Relaxed structures: PtRe on amorphous HfO2

The learned potential PET-MAD made the oxide and the electrode by melting and quenching. DFT then relaxed the atoms toward forces of 0.1 eV/Å.

A periodic stack of oxide and electrode (Hf42O84Pt41Re40), relaxed in r2SCAN:
207
Lattice="10.5 0 0 0 10.5 0 0 0 26.5966" pbc="T T T"
Hf 6.685 4.339 0.01
Hf 1.707 1.573 0.063
Hf 0.478 8.513 0.25
O 8.41 5.639 0.551
Hf 8.325 1.409 0.721
O 10.307 1.963 0.672
O 1.789 10.112 0.681
O 9.529 10.017 1.02
O 6.584 2.602 1.148
O 7.279 7.836 1.548
O 10.44 4.446 1.556
O 1.988 7.744 1.633
O 4.423 10.145 1.616
O 6.331 5.123 1.843
O 9.905 7.559 1.871
O 7.117 0.085 1.986
O 2.026 2.21 2.041
O 2.746 5.052 1.954
Hf 2.674 9.398 2.438
Hf 0.889 6.116 2.534
Hf 8.545 9.181 2.498
Hf 0.094 2.749 2.581
Hf 7.978 6.178 2.59
O 8.632 2.339 2.766
O 4.517 2.162 2.986
Hf 6.222 3.474 3.08
Hf 5.506 0.341 3.299
Hf 3.065 3.566 3.339
O 1.232 10.185 3.46
O 9.679 5.754 3.696
O 1.095 4.053 3.822
O 4.708 4.527 3.94
O 3.913 9.71 4.045
O 7.383 4.853 4.147
O 8.028 7.7 4.056
O 9.01 10.297 4.142
O 1.79 6.866 4.188
O 6.582 1.843 4.315
O 0.035 1.924 4.599
O 6.277 9.659 4.785
Hf 8.443 1.728 4.925
O 4.873 6.927 5.074
Hf 0.638 10.384 5.264
O 2.826 3.846 5.524
Hf 8.788 5.519 5.515
O 10.25 8.626 5.59
Hf 4.568 8.707 5.749
Hf 8.048 8.977 5.685
Hf 0.866 3.451 5.875
O 8.92 3.501 5.916
Hf 4.393 5.175 5.894
Hf 1.233 7.245 6.007
O 0.267 5.402 6.097
O 2.212 9.155 6.065
O 8.399 0.388 6.406
O 1.443 1.472 6.483
O 5.592 3.712 6.595
O 8.678 7.226 6.747
O 6.351 8.323 6.91
Re 7.352 3.878 7.68
Pt 4.255 0.283 7.877
Pt 7.057 1.164 7.949
Pt 3.353 6.826 7.867
Re 7.178 6.902 8.123
Re 1.373 1.029 8.325
Re 1.821 9.162 8.275
Re 5.182 2.984 8.514
Re 9.618 7.718 8.681
Pt 9.465 2.234 8.841
Re 5.186 8.432 8.771
Pt 9.139 5.106 9.002
Pt 1.007 3.805 9.164
Re 1.171 6.426 9.225
Re 10.083 10.142 9.382
Pt 3.455 4.684 9.471
Re 5.999 5.241 9.503
Pt 7.473 9.723 9.677
Pt 3.04 1.995 9.89
Re 5.524 0.992 10.105
Re 7.252 3.001 10.097
Re 3.255 9.853 10.241
Pt 3.631 7.16 10.564
Re 6.993 7.363 10.628
Re 0.758 8.386 10.766
Re 9.809 3.883 11.248
Re 9.218 1.375 11.34
Pt 9.438 6.56 11.318
Pt 4.924 3.301 11.401
Re 5.338 9.146 11.438
Pt 1.233 0.517 11.573
Re 2.03 3.557 11.726
Pt 7.126 5 11.849
Pt 8.886 9.147 11.839
Pt 1.597 6.117 12.058
Re 6.956 0.767 12.226
Pt 3.901 0.79 12.471
Re 2.475 8.799 12.466
Pt 5.497 6.924 12.829
Re 0.307 2.555 13.101
Pt 3.744 4.958 13.122
Pt 8.174 3.031 13.302
Pt 10.172 5.06 13.65
Re 8.089 7.086 13.677
Re 0.056 7.954 13.668
Re 6.739 9.205 13.709
Pt 9.85 0.201 13.752
Pt 5.571 2.516 13.85
Pt 2.724 2.638 14.19
Re 4.238 8.98 14.152
Re 6.403 4.972 14.425
Pt 1.95 10.475 14.464
Pt 2.424 6.894 14.66
Pt 7.472 0.907 15.047
Re 4.425 0.741 15.34
Re 4.181 4.3 15.613
Re 8.455 4.388 15.61
Re 5.008 6.997 15.564
Re 8.703 9.088 15.552
Pt 0.009 2.295 15.693
Pt 1.424 4.592 15.829
Re 10.013 6.508 15.86
Re 0.861 8.593 16.003
Re 7.493 6.906 16.185
Re 6.071 9.324 16.203
Re 5.943 2.558 16.598
Pt 2.417 1.566 16.777
Pt 3.304 8.77 16.788
Pt 9.371 0.455 17.179
Re 3.4 6.042 17.222
Re 8.282 2.734 17.321
Pt 5.889 5.059 17.436
Pt 4.828 0.561 17.868
Re 9.551 8.313 17.861
Pt 3.747 3.46 18.003
Pt 8.689 5.531 18.017
Pt 0.919 6.324 17.959
Pt 1.194 10.107 18.047
Pt 0.208 3.46 18.127
Pt 5.509 7.613 18.146
Pt 7.3 9.63 18.338
O 3.293 2.462 19.999
O 7.752 5.547 19.988
O 1.108 6.486 20.116
O 9.485 8.605 20.109
Hf 1.05 8.437 20.233
Hf 2.597 0.61 20.294
O 10.132 3.844 20.324
Hf 7.728 7.506 20.29
O 8.13 1.568 20.432
Hf 8.135 3.644 20.358
O 5.689 7.372 20.398
O 0.581 0.153 20.504
O 4.709 0.216 20.466
O 2.945 9.025 20.544
O 6.029 3.181 20.74
O 7.163 9.645 20.913
Hf 1.051 4.873 21.235
Hf 9.168 0.018 21.265
Hf 6.26 1.212 21.285
O 3.172 5.305 21.26
Hf 4.834 8.833 21.318
Hf 4.096 3.503 21.451
O 1.895 3.178 21.963
O 8.568 6.819 22.126
O 0.839 8.523 22.328
O 2.358 0.544 22.394
O 8.168 3.982 22.448
O 9.835 1.499 22.6
O 4.831 1.98 22.664
O 7.417 1.05 22.92
O 3.557 7.993 22.88
O 1.081 5.871 22.994
O 5.422 6.217 23.034
O 9.029 9.444 23.042
O 5.66 9.385 23.121
Hf 3.13 5.972 23.183
Hf 1.042 2.003 23.286
Hf 7.364 5.673 23.412
O 3.712 4.074 23.578
Hf 9.9 7.664 23.61
Hf 2.187 9.452 23.689
Hf 8.448 2.536 24.037
O 7.338 7.76 24.115
Hf 7.403 9.946 24.21
O 10.331 3.28 24.382
O 6.634 3.7 24.445
Hf 5.167 7.753 24.443
Hf 4.829 2.697 24.61
O 9.067 5.861 24.666
O 1.37 0.674 24.791
O 1.071 8.315 24.87
O 5.965 1.016 25.117
O 3.554 6.494 25.145
O 3.73 9.276 25.091
O 8.475 0.827 25.33
O 6.284 6.132 25.547
O 9.29 8.4 25.561
O 3.63 1.588 25.927
O 6.255 8.99 25.883
O 8.442 3.291 26.107
O 1.714 3.665 26.051
Hf 10.173 4.595 26.09
Hf 7.738 7.361 26.221
O 4.617 4.068 26.254
Hf 4.773 10.43 26.269
O 0.936 6.18 26.534
Hf 2.897 5.162 26.55

A periodic stack of oxide and electrode (Hf42O84Pt41Re40), relaxed in r2SCAN:
207
Lattice="10.5 0 0 0 10.5 0 0 0 27.014" pbc="T T T"
O 6.298 5.063 0.149
O 9.793 0.327 0.249
O 6.988 1.152 0.247
O 4.013 3.771 0.331
Hf 2.888 2.013 0.4
O 1.689 5.911 0.566
O 8.41 3.601 0.802
Hf 5.892 7.097 0.817
Hf 5.515 10.452 0.82
Hf 6.38 3.028 0.881
O 1.43 8.548 1.044
O 4.292 8.769 1.05
O 6.975 8.92 1.181
O 9.816 5.62 1.282
O 4.052 6.366 1.253
O 9.525 8.378 1.485
O 2.116 0.614 1.673
O 4.722 1.764 1.657
Hf 10.466 3.733 1.735
Hf 0.187 10.149 1.874
O 2.05 3.2 1.992
O 7.41 6.385 2.016
Hf 0.504 6.997 2.176
Hf 3.594 4.665 2.277
O 5.574 4.327 2.406
O 10.363 1.815 2.479
O 7.079 2.392 2.796
Hf 7.95 8.333 2.938
O 5.63 10.322 2.885
O 8.783 10.28 2.903
Hf 3.977 9.021 3.227
O 0.872 5.107 3.284
O 2.22 7.643 3.315
O 5.681 7.854 3.402
Hf 2.044 1.616 3.524
Hf 7.203 4.748 3.581
Hf 8.71 1.573 3.789
Hf 5.354 1.653 3.842
O 9.068 3.797 3.808
O 9.655 7.357 3.817
O 3.649 2.995 3.88
O 0.917 10.276 3.89
O 3.589 0.374 4.096
O 3.74 5.546 4.056
O 7.39 6.322 4.801
O 0.901 2.489 4.889
O 6.037 3.888 4.923
O 7.764 8.808 4.936
O 7.017 1.21 4.988
Hf 0.288 4.295 5.048
Hf 2.566 6.856 5.172
O 3.858 8.369 5.16
O 9.387 0.76 5.544
Hf 5.858 7.687 5.471
Hf 4.203 4.08 5.607
Hf 9.1 7.341 5.838
O 0.791 7.895 5.828
Hf 0.5 10.021 5.84
O 2.058 4.919 5.852
O 4.551 2.017 5.998
O 5.67 9.701 6.035
O 4.625 6.097 6.245
O 9.589 5.387 6.343
Hf 7.629 10.353 6.348
O 2.136 0.296 6.485
Hf 4.083 0.29 6.759
O 9.364 9.18 6.95
O 7.304 7.591 7.048
Pt 2.133 7.721 7.864
Pt 2.347 4.542 8.042
Re 9.273 4.339 8.087
Re 4.576 6.201 8.247
Pt 7.411 2.131 8.593
Pt 4.705 2.948 8.658
Pt 6.756 4.728 8.798
Re 6.553 7.425 8.791
Pt 6.38 10.152 8.848
Re 10.136 2.15 8.919
Re 2.175 2.131 8.995
Pt 10.227 8.105 8.979
Re 9.082 10.388 9.116
Re 4.215 8.611 9.153
Pt 1.335 10.175 9.546
Re 3.957 0.539 9.663
Re 0.444 5.047 9.82
Re 2.784 6.512 10.049
Pt 8.575 6.368 10.085
Re 8.608 3.704 10.529
Re 2.804 3.948 10.547
Re 6.146 2.975 10.846
Pt 5.093 5.494 10.811
Re 8.164 1.135 11.005
Re 0.548 2.922 11.113
Pt 7.395 8.514 11.062
Re 0.526 7.194 11.197
Pt 5.716 0.391 11.473
Re 4.83 7.991 11.461
Re 9.958 9.585 11.453
Re 2.499 8.897 11.584
Pt 2.431 1.159 11.693
Pt 7.268 5.698 12.286
Pt 9.985 5.112 12.524
Pt 4.376 3.541 12.582
Pt 3.015 6.222 12.665
Pt 10.123 1.301 12.804
Pt 8.039 3.243 13.088
Re 9.005 7.67 13.079
Pt 7.717 10.099 13.202
Pt 1.742 3.796 13.45
Re 0.95 7.622 13.626
Pt 4.704 9.685 13.556
Re 6.046 1.635 13.733
Re 1.724 10.089 13.754
Pt 5.56 6.937 13.974
Re 3.463 1.631 14.076
Pt 5.955 4.296 14.534
Re 8.245 5.564 14.73
Re 9.887 9.707 14.656
Pt 8.415 1.524 15.044
Pt 3.305 7.937 14.966
Pt 0.796 1.74 15.156
Re 10.218 4.207 15.313
Re 1.798 5.798 15.253
Pt 7.566 8.188 15.26
Re 6.201 10.408 15.746
Re 2.992 3.513 15.81
Re 9.973 7.064 15.825
Re 4.24 5.625 15.921
Re 3.438 10.447 15.972
Pt 5.246 2.282 16.181
Re 1.25 8.956 16.364
Re 7.584 3.915 16.678
Re 5.043 8.433 16.917
Re 9.457 10.497 16.955
Re 9.796 2.616 17.204
Pt 6.874 6.432 17.262
Pt 7.367 1.494 17.649
Re 9.331 5.361 17.635
Pt 1.298 0.727 17.667
Pt 1.32 4.019 17.741
Pt 1.435 6.703 17.736
Pt 5.359 4.25 17.948
Pt 7.404 9.212 17.867
Re 5.106 0.191 17.974
Pt 3.378 2.313 18.089
Pt 9.869 8.29 18.182
Pt 3.979 6.463 18.299
Pt 2.912 9.053 18.304
O 9.409 5.864 19.459
Pt 5.261 8.652 19.52
Hf 1.152 2.537 20.14
O 2.575 1.276 20.438
O 6.555 4.823 20.355
Hf 7.888 6.238 20.74
O 7.232 8.067 20.801
O 10.088 2.03 21.169
O 1.781 4.119 21.206
O 5.391 10.218 21.168
Hf 3.909 0.87 21.835
O 4.519 2.881 21.771
Hf 1.056 5.95 21.938
Hf 6.167 4.024 22.08
O 9.511 5.902 22.081
O 8.964 9.946 22.098
Hf 6.897 9.416 22.259
O 7.939 3.282 22.546
O 2.993 6.135 22.477
O 7.089 5.842 22.663
Hf 9.094 1.42 22.752
O 2.965 9.745 22.837
O 1.004 7.803 22.883
O 7.115 0.848 23.049
Hf 3.013 3.836 22.988
O 2.545 1.921 23.223
O 5.286 8.104 23.261
O 4.896 4.623 23.611
O 0.901 4.813 23.559
Hf 3.201 7.863 23.577
Hf 10.006 8.97 23.6
Hf 8.981 4.693 23.69
O 7.97 8.289 23.724
O 4.786 0.833 23.825
O 0.178 0.378 23.911
O 9.648 2.837 24.297
Hf 6.602 7.015 24.398
Hf 3.015 0.362 24.635
O 7.437 5.134 24.947
Hf 6.405 1.015 25.038
O 2.915 3.927 25.076
O 8.46 0.544 25.155
O 2.337 6.646 25.181
O 3.033 8.969 25.356
O 9.82 5.445 25.484
O 9.875 8.634 25.511
Hf 4.881 4.575 25.646
Hf 10.271 1.499 25.671
O 6.028 2.919 25.709
Hf 1.28 5.03 25.712
O 4.997 6.724 25.771
O 6.332 9.653 25.84
O 1.735 1.177 25.954
O 7.538 7.322 26.348
O 4.229 0.829 26.352
Hf 8.362 9.385 26.543
O 0.58 3.262 26.83
Hf 8.335 5.48 26.915
Hf 2.829 7.611 26.975

A periodic stack of oxide and electrode (Hf42O84Pt41Re40), relaxed in r2SCAN:
207
Lattice="10.5 0 0 0 10.5 0 0 0 26.3368" pbc="T T T"
O 4.875 9.233 0.064
O 0.24 1.87 0.189
Hf 7.801 3.537 0.254
O 8.105 1.383 0.45
Hf 1.488 0.004 0.509
Hf 5.213 5.618 0.601
O 9.632 7.134 0.559
O 7.35 5.466 0.734
O 7.504 8.879 0.651
O 3.489 6.911 0.84
O 9.931 10.023 0.808
Hf 1.346 6.955 0.982
O 5.634 1.257 1.15
Hf 4.042 2.65 1.065
O 2.08 3.181 1.724
Hf 7.877 7.224 1.76
O 2.942 9.915 1.916
Hf 9.526 1.22 2.025
O 5.848 7.088 1.95
Hf 4.444 8.581 2.012
O 8.465 3.193 2.13
O 4.688 4.381 2.084
O 0.947 0.584 2.423
O 0.81 5.535 2.409
O 1.02 8.082 2.643
O 4.3 2.18 3.099
O 8.973 8.182 3.126
O 8.121 0.42 3.229
Hf 6.126 1.193 3.161
O 5.466 9.822 3.198
Hf 1.331 3.79 3.569
O 8.002 5.82 3.648
Hf 1.812 9.667 3.649
O 10.161 2.425 3.699
O 3.613 8.201 3.903
Hf 10.438 6.836 3.989
O 6.612 3.047 4.056
Hf 8.589 3.842 4.107
Hf 4.744 4.063 4.092
O 2.883 4.852 4.339
O 10.333 4.844 4.61
Hf 8.447 9.443 4.742
O 0.069 10.151 4.671
O 5.246 5.909 4.867
O 3.052 0.103 5.015
O 1.746 2.423 5.068
O 1.421 7.425 5.146
O 6.676 8.436 5.112
O 6.255 0.718 5.199
Hf 4.87 9.54 5.32
Hf 3.296 6.715 5.413
Hf 7.213 6.477 5.452
O 9.094 7.518 5.479
Hf 10.352 1.408 5.648
O 8.687 2.529 5.74
O 4.609 2.886 5.801
O 7.294 4.496 5.933
O 8.762 0.089 6.341
Hf 6.675 2.451 6.258
Hf 3.103 1.646 6.408
O 4.216 8.075 6.476
O 4.497 0.236 7.008
O 1.139 1.442 7.269
Pt 2.22 5.197 7.616
Pt 9.187 7.005 7.616
Pt 4.913 5.26 7.872
Pt 7.576 9.477 7.882
Pt 0.969 8.334 8.081
Pt 7.601 4.832 8.204
Pt 10.286 4.567 8.269
Pt 3.538 7.479 8.816
Re 5.265 0.006 8.85
Pt 5.916 2.817 8.864
Pt 9.915 10.432 8.947
Re 1.382 2.447 8.992
Re 6.818 7.221 9.049
Re 3.426 3.826 9.41
Pt 8.94 2.38 9.624
Re 1.273 6.387 9.829
Re 3.687 1.519 10.078
Re 9.112 6.291 10.062
Pt 2.649 9.655 10.063
Re 8.133 8.897 10.283
Pt 5.101 5.877 10.476
Re 0.239 8.567 10.557
Re 5.201 8.762 10.632
Re 6.474 1.018 10.719
Re 0.348 4.054 10.78
Re 7.422 4.171 10.809
Pt 0.961 1.052 11.06
Re 5.028 3.23 11.474
Pt 2.761 4.943 11.641
Re 3.142 7.498 11.56
Pt 8.874 0.484 11.67
Re 7.196 6.89 11.653
Re 0.587 6.685 12.22
Pt 4.512 0.38 12.336
Re 9.14 2.978 12.316
Re 6.744 9.434 12.46
Pt 2.551 2.46 12.674
Pt 9.234 8.513 12.836
Re 1.511 9.059 12.775
Re 8.929 5.508 12.903
Pt 4.882 5.931 13.113
Pt 6.893 3.808 13.401
Re 0.879 4.379 13.493
Re 4.194 8.522 13.677
Pt 0.164 0.793 13.757
Pt 7.769 1.258 14.065
Pt 4.902 2.206 14.212
Pt 2.159 6.731 14.302
Pt 6.689 7.521 14.323
Pt 2.811 0.374 14.436
Re 3.332 4.267 14.524
Re 9.511 3.212 14.83
Pt 10.029 7.127 14.978
Pt 5.851 10.109 14.96
Re 8.626 9.415 15.223
Re 1.517 2.582 15.292
Re 8.14 5.346 15.268
Pt 4.372 6.691 15.746
Pt 0.846 9.507 15.679
Pt 5.834 4.452 15.818
Re 3.576 9.133 16.221
Re 9.4 1.083 16.277
Re 6.4 1.846 16.281
Re 1.94 4.957 16.564
Re 3.864 2.759 16.691
Re 7.845 7.446 16.769
Re 8.113 3.514 17.088
Pt 2.311 0.741 17.217
Pt 1.767 7.498 17.219
Re 7.182 9.956 17.26
Pt 9.858 5.721 17.354
Pt 0.262 3.196 17.579
Re 9.817 8.479 17.578
Re 4.838 0.376 17.69
Re 4.013 4.97 17.743
Pt 5.509 8.041 17.801
Pt 6.742 5.577 18.221
Pt 0.05 0.379 18.434
Re 8.116 1.286 18.492
Pt 5.964 2.918 18.65
Pt 8.891 3.986 19.385
O 4.538 0.398 19.597
O 3.76 5.258 19.712
O 9.769 8.106 19.654
Hf 1.95 4.358 19.766
O 0.84 5.949 20.027
Hf 1.437 7.998 19.965
O 1.082 10.005 20.139
O 8.13 0.922 20.407
O 1.904 2.385 20.407
Hf 2.724 0.527 20.587
O 5.088 3.08 20.616
Hf 5.648 5.033 20.734
O 3.122 8.775 20.838
Hf 6.098 1.262 20.88
Hf 8.636 9.359 20.916
O 6.573 9.679 21.208
O 9.999 3.813 21.261
Hf 9.619 6.196 21.278
O 5.498 6.924 21.549
O 7.552 5.103 21.608
O 0.661 7.605 21.823
Hf 4.901 8.818 21.829
O 2.222 4.435 21.923
O 8.265 7.582 21.856
O 4.426 0.445 22.059
Hf 1.03 2.764 22.295
O 9.798 9.927 22.33
O 6.847 2.453 22.389
O 1.896 0.89 22.545
Hf 8.484 3.641 22.791
O 5.141 4.843 23.017
O 9.814 5.375 23.134
Hf 0.867 9.08 23.216
O 9.851 2.178 23.266
Hf 6.556 6.59 23.44
O 3.921 2.754 23.544
Hf 3.112 4.743 23.713
O 5.392 8.415 23.702
O 2.925 9.389 23.831
O 2.845 6.663 23.918
Hf 3.528 0.859 23.992
Hf 5.842 3.083 24.077
O 1.503 3.409 24.198
O 7.47 4.831 24.227
O 10.453 7.769 24.408
O 5.452 1.026 24.65
O 7.788 2.541 24.677
O 7.982 7.31 24.735
O 0.318 10.308 24.828
O 8.068 10.255 24.778
Hf 9.395 1.293 25.018
Hf 9.496 5.946 24.997
O 5.266 6.423 25.132
Hf 3.769 7.95 25.085
Hf 9.224 8.839 25.653
O 0.986 5.654 25.822
O 9.607 4.049 25.87
O 3.314 4.217 25.947
O 2.908 1.314 25.99
O 5.737 3.575 26.142
Hf 6.479 10.487 26.098
Hf 1.257 3.683 26.184
O 1.899 8.599 26.192

A periodic stack of oxide and electrode (Hf42O84Pt41Re40), relaxed in r2SCAN:
207
Lattice="10.5 0 0 0 10.5 0 0 0 26.9082" pbc="T T T"
O 4.888 0.102 -0.002
Hf 8.279 4.88 0.072
Hf 8.836 9.154 0.075
Hf 5.556 6.788 0.267
Hf 3.067 4.439 0.373
O 2.113 0.267 0.62
O 6.946 8.779 0.571
O 9.846 7.56 0.985
O 2.008 7.975 0.974
O 4.852 3.269 1.102
O 1.344 5.25 1.18
O 4.466 8.467 1.254
O 6.816 1.243 1.428
O 7.096 5.844 1.363
O 4.043 6.001 1.548
O 9.293 4.423 1.697
O 0.052 1.935 1.81
O 2.378 2.931 1.826
O 9.394 9.844 1.92
Hf 5.767 9.947 2.014
Hf 2.412 1.029 2.503
Hf 8.691 1.218 2.538
Hf 0.639 3.899 2.522
O 4.396 0.925 2.644
Hf 3.375 7.466 2.738
Hf 10.468 8.219 2.821
Hf 5.542 2.821 2.939
O 7.532 2.881 3.158
O 1.47 9.765 3.178
Hf 8.018 4.943 3.334
O 7.247 10.386 3.441
O 5.926 4.789 3.504
O 9.211 6.721 3.559
O 1.524 7.104 3.61
O 4.829 8.844 3.598
O 1.985 4.349 3.973
O 9.732 3.821 4.179
O 9.438 1.023 4.365
O 1.996 1.44 4.463
O 3.891 6.599 4.53
O 4.62 3.005 4.688
O 9.946 8.934 4.819
Hf 2.007 5.82 5.228
Hf 1.172 10.129 5.208
O 7.584 5.537 5.273
O 7.261 8.368 5.341
Hf 7.895 10.296 5.343
Hf 5.378 5.109 5.455
Hf 8.826 7.134 5.564
Hf 4.818 8.778 5.615
Hf 2.841 2.87 5.719
O 2.854 9.217 5.717
O 5.832 0.044 5.818
Hf 9.745 2.565 5.869
O 7.814 1.738 6.175
O 1.019 3.678 6.185
O 3.457 4.788 6.206
O 0.298 6.42 6.245
O 0.32 0.929 6.507
O 5.418 6.959 6.535
O 3.861 1.582 6.886
O 5.975 3.756 6.95
Hf 5.987 1.685 7.17
Re 6.445 7.486 8.081
Pt 8.967 8.232 8.06
Re 0.088 5.952 8.17
Pt 1.565 3.688 8.282
Pt 9.205 3.718 8.509
Pt 7.18 10.001 8.603
Pt 0.326 1.401 8.725
Re 3.238 1.355 8.742
Re 6.314 4.48 8.865
Pt 4.593 9.093 9.024
Re 8.268 6.034 9.086
Pt 2.712 7.115 9.172
Pt 1.86 9.65 9.298
Pt 3.761 4.59 9.565
Pt 7.497 2.006 9.684
Re 9.59 10.028 9.829
Re 4.931 2.272 10.014
Re 5.293 6.595 10.032
Re 0.124 7.677 10.077
Pt 1.28 5.17 10.473
Re 1.992 2.619 10.688
Re 9.922 2.721 10.834
Pt 6.047 0.05 10.947
Pt 7.948 7.752 10.996
Re 6.848 4.495 11.289
Pt 3.323 0.381 11.37
Pt 9.29 5.31 11.513
Re 2.092 8.34 11.549
Re 8.559 0.578 11.735
Pt 0.668 0.67 11.925
Pt 4.729 8.492 11.912
Pt 4.112 3.617 12.131
Pt 3.452 6.219 12.174
Pt 6.479 2.184 12.402
Re 10.014 8.79 12.399
Re 6.162 6.439 12.551
Re 0.735 3.872 12.785
Re 0.811 6.602 12.778
Pt 7.186 9.184 13.182
Pt 8.866 2.887 13.351
Re 4.868 0.207 13.508
Re 2.422 1.95 13.591
Pt 2.234 9.727 13.657
Pt 8.685 6.773 13.768
Pt 6.668 4.362 14.104
Pt 9.573 0.233 14.248
Pt 2.824 4.54 14.354
Re 4.747 2.513 14.465
Pt 4.261 6.738 14.708
Pt 7.047 1.132 14.912
Re 0.274 8.36 14.993
Pt 0.513 5.577 15.126
Pt 0.337 2.802 15.209
Pt 5.579 9.024 15.302
Re 6.696 6.635 15.567
Re 8.211 8.836 15.632
Re 3.648 0.261 15.772
Re 8.663 4.443 15.826
Re 1.15 0.383 15.88
Re 2.635 8.283 15.918
Pt 4.992 4.498 16.221
Re 2.793 2.73 16.338
Re 9.256 6.808 16.587
Re 9.049 1.671 16.841
Re 2.586 5.571 16.88
Re 6.844 2.723 17.149
Pt 7.147 10.448 17.429
Re 0.511 4.175 17.482
Pt 9.871 9.715 17.576
Re 7.136 5.201 17.702
Re 1.05 7.297 17.675
Re 7.072 7.822 17.822
Pt 4.651 1.418 17.872
Pt 4.759 9.084 17.895
Re 0.839 1.796 18.031
Pt 2.171 9.797 18.012
Pt 4.72 6.386 18.251
Re 3.449 3.808 18.472
Re 8.907 3.437 18.617
Pt 9.141 6.244 19.048
Pt 6.135 3.741 19.463
O 0.695 7.523 19.71
O 0.87 1.288 20.015
O 2.674 9.751 20.181
Hf 0.665 9.485 20.336
O 3.123 3.32 20.396
O 9.386 3.048 20.494
O 4.842 0.487 20.664
Hf 4.625 8.851 20.714
Hf 2.873 1.292 20.808
O 8.925 5.53 21.136
Hf 7.223 6.825 21.117
O 6.684 8.799 21.085
O 9.432 10.168 21.104
O 5.143 6.737 21.184
Hf 3.97 5.043 21.434
O 5.747 3.662 21.548
O 2.103 5.707 21.519
O 7.745 1.563 21.608
Hf 0.35 6.5 21.579
Hf 9.97 1.536 21.752
Hf 7.91 3.797 21.883
Hf 5.781 1.62 22.024
O 1.423 0.493 22.206
O 0.874 8.363 22.187
O 8.677 7.744 22.358
O 3.632 8.884 22.441
Hf 7.961 9.682 22.513
O 3.801 1.813 22.566
O 7.21 5.554 23.011
O 6.115 10.466 23.117
O 9.434 3.106 23.158
O 1.692 3.221 23.418
O 4.306 4.973 23.354
O 9.15 0.518 23.536
O 10.349 5.883 23.461
Hf 2.078 9.438 23.513
O 6.905 2.938 23.671
Hf 8.585 6.877 24.296
Hf 2.908 1.975 24.383
O 7.412 8.644 24.367
Hf 5.784 4.567 24.502
Hf 0.609 4.328 24.591
O 3.701 10.344 24.693
Hf 8.476 1.957 24.77
O 1.363 0.68 24.894
Hf 5.745 9.72 24.97
O 4.672 2.739 25.156
O 1.905 8.352 25.278
O 6.941 0.776 25.494
O 9.752 8.129 25.45
O 1.909 5.483 25.645
O 7.089 6.082 25.593
O 9.98 2.997 25.749
O 4.8 8.078 25.716
O 9.697 5.638 25.817
O 2.102 2.942 26.083
O 7.282 3.325 26.214
O 4.724 5.232 26.165
O 9.389 0.539 26.387
Hf 0.823 6.995 26.498
Hf 0.677 1.47 26.621
Hf 3.205 9.232 26.626
Hf 5.756 1.966 26.708
